Relaxed structures: P-3m1 Sc2C(0001) on P42/mnm Ti2N(111)

10 cells of Sc2C(0001) on 3 of Ti2N(111), with [1-100] along [01-1]; the film is strained by +3.7% and −2.6% in the plane and +0.4% along its normal. The learned potential PET-MAD placed the film on the substrate, for up to three pairs of terminations. DFT then relaxed up to 6 Å on each side of the interface, with the rest of the substrate held and the rest of the film rigid, and the same atoms of each slab alone.

The interface (30 C, 36 N, 60 Sc and 72 Ti atoms), relaxed in r2SCAN+rVV10:
198
Lattice="5.7861 0 0 1.0461 16.6985 0 0 0 40.96" pbc="T T F"
Ti 5.054 0.558 6.848
N 3.424 1.782 6.795
Ti 3.474 6.124 6.848
N 1.844 7.348 6.795
Ti 1.894 11.69 6.848
N 6.05 12.914 6.795
Ti 2.204 0.171 7.046
Ti 4.633 3.404 7.039
Ti 0.623 5.737 7.046
Ti 3.053 8.97 7.039
Ti 4.83 11.303 7.046
Ti 1.473 14.536 7.039
Ti 1.792 3.01 7.175
Ti 5.999 8.577 7.175
Ti 4.419 14.143 7.175
N 4.751 5.155 8.084
N 3.171 10.721 8.084
N 1.591 16.288 8.084
Ti 3.492 1.736 9.026
Ti 1.912 7.303 9.026
Ti 6.118 12.869 9.026
Ti 0.593 1.324 9.218
N 1.827 2.99 9.208
Ti 3.09 4.635 9.214
Ti 4.799 6.89 9.218
N 6.033 8.556 9.208
Ti 1.51 10.201 9.214
Ti 3.219 12.457 9.218
N 4.453 14.122 9.208
Ti 5.716 15.768 9.214
Ti 5.983 4.22 9.43
Ti 4.403 9.786 9.43
Ti 2.823 15.352 9.43
N 4.739 0.792 10.37
N 3.159 6.358 10.37
N 1.579 11.924 10.37
Ti 1.914 2.926 11.279
Ti 6.121 8.492 11.279
Ti 4.54 14.059 11.279
Ti 3.095 0.255 11.496
Ti 4.805 2.52 11.496
N 0.267 4.17 11.496
Ti 1.514 5.821 11.496
Ti 3.225 8.086 11.496
N 4.473 9.737 11.496
Ti 5.721 11.388 11.496
Ti 1.645 13.652 11.496
N 2.893 15.303 11.496
Ti 4.407 5.414 11.709
Ti 2.828 10.98 11.709
Ti 1.248 16.546 11.709
N 3.16 1.984 12.639
N 1.58 7.551 12.639
N 5.786 13.117 12.639
Ti 0.332 4.121 13.568
Ti 4.538 9.687 13.568
Ti 2.958 15.253 13.568
Ti 1.514 1.449 13.781
Ti 3.225 3.713 13.781
N 4.473 5.364 13.781
Ti 5.721 7.015 13.781
Ti 1.645 9.28 13.781
N 2.893 10.931 13.781
Ti 4.141 12.582 13.781
Ti 5.851 14.846 13.781
N 1.313 16.497 13.781
Ti 4.4 1.046 13.999
Ti 2.817 6.61 13.996
Ti 1.241 12.178 14.004
N 1.576 3.185 14.913
N 5.789 8.741 14.91
N 4.208 14.308 14.921
Ti 4.522 5.339 15.835
Ti 2.956 10.903 15.835
Ti 1.367 16.46 15.842
N 4.478 0.991 16.084
Ti 5.692 2.662 16.062
Ti 1.639 4.912 16.087
N 2.894 6.558 16.075
Ti 4.137 8.214 16.06
Ti 5.852 10.472 16.068
N 1.317 12.112 16.109
Ti 2.552 13.768 16.082
Ti 4.264 16.047 16.081
Ti 2.805 2.229 16.26
Ti 1.241 7.785 16.265
Ti 5.444 13.37 16.3
N 5.732 4.399 17.184
N 4.218 9.966 17.163
N 2.585 15.506 17.178
Ti 4.573 0.995 18.15
Ti 4.034 3.85 18.226
Ti 2.958 6.538 18.169
Ti 2.615 9.381 18.214
Ti 1.345 12.005 18.181
Ti 1.659 0.507 18.294
Ti 5.823 6.077 18.306
Ti 4.239 11.694 18.29
Ti 0.955 14.975 18.314
Ti 1.233 3.401 18.384
Ti 5.527 8.964 18.386
Ti 3.875 14.534 18.379
N 2.833 2.17 18.508
N 1.317 7.769 18.508
N 5.498 13.343 18.558
N 0.05 0.015 19.486
N 4.154 5.567 19.483
N 2.772 10.895 19.507
Sc 4.333 0.37 21.046
Sc 1.47 2.056 21.018
Sc 4.577 3.909 21.037
Sc 1.819 5.414 20.997
Sc 4.586 7.103 21.009
Sc 1.811 8.87 20.968
Sc 4.679 10.415 21
Sc 5.112 13.758 21.027
Sc 2.312 15.55 21.035
Sc 2.107 12.146 21.061
C 0.812 7.103 22.131
C 3.433 2.128 22.181
C 0.662 3.798 22.244
C 1.199 13.854 22.236
C 3.721 8.803 22.27
C 0.949 10.468 22.265
C 3.986 12.145 22.277
C 4.253 15.451 22.262
C 0.424 0.456 22.394
C 3.625 5.458 22.386
Sc 5.69 8.8 23.41
Sc 2.369 0.473 23.475
Sc 5.331 2.154 23.467
Sc 2.572 3.776 23.462
Sc 5.583 5.487 23.469
Sc 2.699 7.156 23.464
Sc 2.877 10.47 23.494
Sc 5.901 12.131 23.462
Sc 3.145 13.837 23.471
Sc 6.166 15.484 23.506
Sc 0.379 0.355 26.505
Sc 3.377 2.025 26.505
Sc 0.588 3.695 26.505
Sc 3.586 5.364 26.505
Sc 0.798 7.034 26.505
Sc 3.795 8.704 26.505
Sc 1.007 10.374 26.505
Sc 4.004 12.044 26.505
Sc 1.216 13.714 26.505
Sc 4.214 15.384 26.505
C 2.304 0.358 27.738
C 5.301 2.028 27.738
C 2.513 3.698 27.738
C 5.511 5.368 27.738
C 2.722 7.038 27.738
C 5.72 8.707 27.738
C 2.931 10.377 27.738
C 5.929 12.047 27.738
C 3.141 13.717 27.738
C 6.138 15.387 27.738
Sc 4.228 0.358 28.97
Sc 1.44 2.027 28.97
Sc 4.438 3.697 28.97
Sc 1.649 5.367 28.97
Sc 4.647 7.037 28.97
Sc 1.858 8.707 28.97
Sc 4.856 10.377 28.97
Sc 2.068 12.046 28.97
Sc 5.065 13.716 28.97
Sc 2.277 15.386 28.97
Sc 5.489 1.606 31.905
Sc 2.7 3.276 31.905
Sc 5.698 4.946 31.905
Sc 2.91 6.615 31.905
Sc 5.907 8.285 31.905
Sc 3.119 9.955 31.905
Sc 6.117 11.625 31.905
Sc 3.328 13.295 31.905
Sc 6.326 14.965 31.905
Sc 3.537 16.635 31.905
C 1.624 1.605 33.172
C 4.622 3.275 33.172
C 1.833 4.944 33.172
C 4.831 6.614 33.172
C 2.043 8.284 33.172
C 5.04 9.954 33.172
C 2.252 11.624 33.172
C 5.25 13.294 33.172
C 2.461 14.964 33.172
C 5.459 16.634 33.172
Sc 3.549 1.614 34.331
Sc 0.761 3.284 34.331
Sc 3.758 4.954 34.331
Sc 0.97 6.624 34.331
Sc 3.967 8.294 34.331
Sc 1.179 9.964 34.331
Sc 4.177 11.633 34.331
Sc 1.388 13.303 34.331
Sc 4.386 14.973 34.331
Sc 1.597 16.643 34.331

The strained slab of P-3m1 Sc2C(0001) alone (30 C and 60 Sc atoms), relaxed in r2SCAN+rVV10:
90
Lattice="5.7861 0 0 1.0461 16.6985 0 0 0 26.88" pbc="T T F"
Sc 4.363 0.162 6.813
Sc 1.575 1.831 6.813
Sc 4.573 3.501 6.813
Sc 1.784 5.171 6.813
Sc 4.782 6.841 6.813
Sc 1.993 8.511 6.813
Sc 4.991 10.181 6.813
Sc 2.203 11.85 6.813
Sc 5.2 13.52 6.813
Sc 2.412 15.19 6.813
C 0.506 0.179 7.896
C 3.504 1.849 7.896
C 0.715 3.519 7.896
C 3.713 5.189 7.896
C 0.924 6.858 7.896
C 3.922 8.528 7.896
C 1.134 10.198 7.896
C 4.131 11.868 7.896
C 1.343 13.538 7.896
C 4.34 15.207 7.896
Sc 2.433 0.163 9.229
Sc 5.43 1.833 9.229
Sc 2.642 3.503 9.229
Sc 5.64 5.173 9.229
Sc 2.851 6.843 9.229
Sc 5.849 8.512 9.229
Sc 3.06 10.182 9.229
Sc 6.058 11.852 9.229
Sc 3.27 13.522 9.229
Sc 6.267 15.192 9.229
Sc 3.603 1.571 12.207
Sc 0.815 3.241 12.207
Sc 3.812 4.911 12.207
Sc 1.024 6.58 12.207
Sc 4.022 8.25 12.207
Sc 1.233 9.92 12.207
Sc 4.231 11.59 12.207
Sc 1.442 13.26 12.207
Sc 4.44 14.93 12.207
Sc 1.652 16.599 12.207
C 5.528 1.574 13.439
C 2.739 3.244 13.439
C 5.737 4.914 13.439
C 2.949 6.584 13.439
C 5.946 8.254 13.439
C 3.158 9.923 13.439
C 6.155 11.593 13.439
C 3.367 13.263 13.439
C 6.365 14.933 13.439
C 3.576 16.603 13.439
Sc 1.667 1.573 14.672
Sc 4.664 3.243 14.672
Sc 1.876 4.913 14.672
Sc 4.873 6.583 14.672
Sc 2.085 8.253 14.672
Sc 5.083 9.923 14.672
Sc 2.294 11.593 14.672
Sc 5.292 13.262 14.672
Sc 2.503 14.932 14.672
Sc 5.501 16.602 14.672
Sc 5.715 1.152 17.607
Sc 2.927 2.822 17.607
Sc 5.925 4.492 17.607
Sc 3.136 6.162 17.607
Sc 6.134 7.831 17.607
Sc 3.345 9.501 17.607
Sc 6.343 11.171 17.607
Sc 3.555 12.841 17.607
Sc 6.552 14.511 17.607
Sc 3.764 16.181 17.607
C 1.851 1.151 18.874
C 4.848 2.821 18.874
C 2.06 4.491 18.874
C 5.058 6.16 18.874
C 2.269 7.83 18.874
C 5.267 9.5 18.874
C 2.478 11.17 18.874
C 5.476 12.84 18.874
C 2.688 14.51 18.874
C 5.685 16.18 18.874
Sc 3.776 1.161 20.033
Sc 0.987 2.83 20.033
Sc 3.985 4.5 20.033
Sc 1.196 6.17 20.033
Sc 4.194 7.84 20.033
Sc 1.405 9.51 20.033
Sc 4.403 11.18 20.033
Sc 1.615 12.849 20.033
Sc 4.612 14.519 20.033
Sc 1.824 16.189 20.033

The interface (30 C, 36 N, 60 Sc and 72 Ti atoms), relaxed in r2SCAN+rVV10:
198
Lattice="5.7861 0 0 1.0461 16.6985 0 0 0 43.2" pbc="T T F"
N 0.509 3.985 7.573
N 4.715 9.551 7.573
N 3.135 15.118 7.573
N 3.46 1.754 8.29
N 1.88 7.32 8.29
N 6.086 12.886 8.29
Ti 5.033 0.563 8.372
Ti 3.453 6.129 8.372
Ti 1.873 11.695 8.372
Ti 2.226 0.092 8.509
Ti 4.722 3.398 8.509
Ti 0.646 5.658 8.509
Ti 3.142 8.964 8.509
Ti 4.852 11.224 8.509
Ti 1.562 14.53 8.509
Ti 1.82 2.997 8.585
Ti 6.026 8.563 8.585
Ti 4.446 14.129 8.585
N 4.766 5.144 9.577
N 3.186 10.71 9.577
N 1.606 16.276 9.577
Ti 3.495 1.73 10.503
Ti 1.915 7.296 10.503
Ti 6.122 12.862 10.503
Ti 0.589 1.337 10.689
N 1.834 2.984 10.67
Ti 3.078 4.633 10.688
Ti 4.795 6.904 10.689
N 6.04 8.55 10.67
Ti 1.498 10.199 10.688
Ti 3.215 12.47 10.689
N 4.46 14.116 10.67
Ti 5.704 15.765 10.688
Ti 5.988 4.221 10.958
Ti 4.408 9.787 10.958
Ti 2.828 15.353 10.958
N 4.741 0.792 11.854
N 3.161 6.358 11.854
N 1.581 11.924 11.854
Ti 1.912 2.927 12.77
Ti 6.119 8.493 12.77
Ti 4.538 14.059 12.77
Ti 3.095 0.255 12.983
Ti 4.805 2.52 12.983
N 0.267 4.17 12.983
Ti 1.514 5.821 12.983
Ti 3.225 8.086 12.983
N 4.473 9.737 12.983
Ti 5.721 11.388 12.983
Ti 1.645 13.652 12.983
N 2.893 15.303 12.983
Ti 4.407 5.414 13.196
Ti 2.828 10.98 13.196
Ti 1.248 16.546 13.196
N 3.16 1.984 14.125
N 1.58 7.551 14.125
N 5.786 13.117 14.125
Ti 0.332 4.121 15.055
Ti 4.538 9.687 15.055
Ti 2.958 15.253 15.055
Ti 4.145 12.582 15.247
Ti 1.517 1.451 15.25
Ti 3.226 3.706 15.261
N 4.465 5.365 15.259
Ti 5.717 7.014 15.256
Ti 1.649 9.267 15.27
N 2.893 10.931 15.258
Ti 5.861 14.835 15.257
N 1.311 16.5 15.252
Ti 4.406 1.038 15.471
Ti 2.817 6.605 15.484
Ti 1.244 12.163 15.478
N 1.583 3.172 16.393
N 5.781 8.741 16.403
N 4.218 14.304 16.382
Ti 4.519 5.308 17.335
Ti 2.978 10.907 17.33
Ti 1.385 16.461 17.321
N 4.477 0.978 17.526
Ti 5.705 2.646 17.547
N 1.336 12.123 17.535
Ti 2.555 13.796 17.531
Ti 1.628 4.906 17.556
N 2.885 6.546 17.552
Ti 4.101 8.222 17.551
Ti 5.86 10.465 17.592
Ti 4.267 16.03 17.552
Ti 2.811 2.224 17.764
Ti 1.206 7.788 17.766
Ti 5.451 13.357 17.757
N 5.77 4.349 18.668
N 4.173 9.937 18.686
N 2.624 15.515 18.654
Ti 4.512 0.944 19.559
Ti 2.91 6.568 19.605
Ti 1.423 12.139 19.581
Ti 1.661 0.533 19.748
Ti 4.124 3.749 19.739
Ti 5.856 6.079 19.688
Ti 2.423 9.444 19.675
Ti 0.961 14.968 19.679
Ti 4.402 11.658 19.765
Ti 1.299 3.426 19.924
Ti 5.361 8.869 19.934
Ti 3.9 14.487 19.868
N 2.881 2.151 20.007
N 5.578 13.333 20.017
N 1.259 7.744 20.063
Sc 2.727 1.903 22.397
Sc 6.219 13.534 22.398
Sc 5.478 0.184 22.457
Sc 5.674 3.552 22.535
Sc 2.939 5.197 22.479
Sc 5.923 6.85 22.491
Sc 3.135 8.556 22.482
Sc 6.087 10.268 22.513
Sc 3.214 11.849 22.502
Sc 3.447 15.242 22.54
C 1.595 0.213 23.69
C 4.597 1.863 23.674
C 1.837 3.55 23.661
C 2.059 6.887 23.661
C 5.041 8.556 23.662
C 2.223 10.209 23.739
C 5.192 11.893 23.68
C 2.38 13.542 23.717
C 5.413 15.215 23.674
C 4.837 5.217 23.763
Sc 3.521 0.215 24.906
Sc 0.751 1.879 24.908
Sc 3.748 3.539 24.931
Sc 0.986 5.219 24.938
Sc 3.965 6.898 24.932
Sc 1.168 8.555 24.921
Sc 4.15 10.234 24.942
Sc 1.332 11.919 24.934
Sc 4.324 13.569 24.912
Sc 1.527 15.229 24.92
Sc 1.606 0.088 27.938
Sc 4.604 1.758 27.938
Sc 1.816 3.428 27.938
Sc 4.813 5.098 27.938
Sc 2.025 6.768 27.938
Sc 5.022 8.437 27.938
Sc 2.234 10.107 27.938
Sc 5.232 11.777 27.938
Sc 2.443 13.447 27.938
Sc 5.441 15.117 27.938
C 3.531 0.092 29.17
C 0.743 1.761 29.17
C 3.74 3.431 29.17
C 0.952 5.101 29.17
C 3.949 6.771 29.17
C 1.161 8.441 29.17
C 4.159 10.111 29.17
C 1.37 11.78 29.17
C 4.368 13.45 29.17
C 1.579 15.12 29.17
Sc 5.456 0.091 30.402
Sc 2.667 1.761 30.402
Sc 5.665 3.43 30.402
Sc 2.877 5.1 30.402
Sc 5.874 6.77 30.402
Sc 3.086 8.44 30.402
Sc 6.083 10.11 30.402
Sc 3.295 11.78 30.402
Sc 6.293 13.45 30.402
Sc 3.504 15.119 30.402
Sc 0.93 1.339 33.337
Sc 3.928 3.009 33.337
Sc 1.139 4.679 33.337
Sc 4.137 6.349 33.337
Sc 1.349 8.019 33.337
Sc 4.346 9.688 33.337
Sc 1.558 11.358 33.337
Sc 4.556 13.028 33.337
Sc 1.767 14.698 33.337
Sc 4.765 16.368 33.337
C 2.851 1.338 34.604
C 5.849 3.008 34.604
C 3.061 4.678 34.604
C 6.058 6.348 34.604
C 3.27 8.018 34.604
C 6.268 9.687 34.604
C 3.479 11.357 34.604
C 6.477 13.027 34.604
C 3.688 14.697 34.604
C 6.686 16.367 34.604
Sc 4.776 1.348 35.763
Sc 1.988 3.018 35.763
Sc 4.986 4.687 35.763
Sc 2.197 6.357 35.763
Sc 5.195 8.027 35.763
Sc 2.406 9.697 35.763
Sc 5.404 11.367 35.763
Sc 2.615 13.037 35.763
Sc 5.613 14.706 35.763
Sc 2.825 16.376 35.763
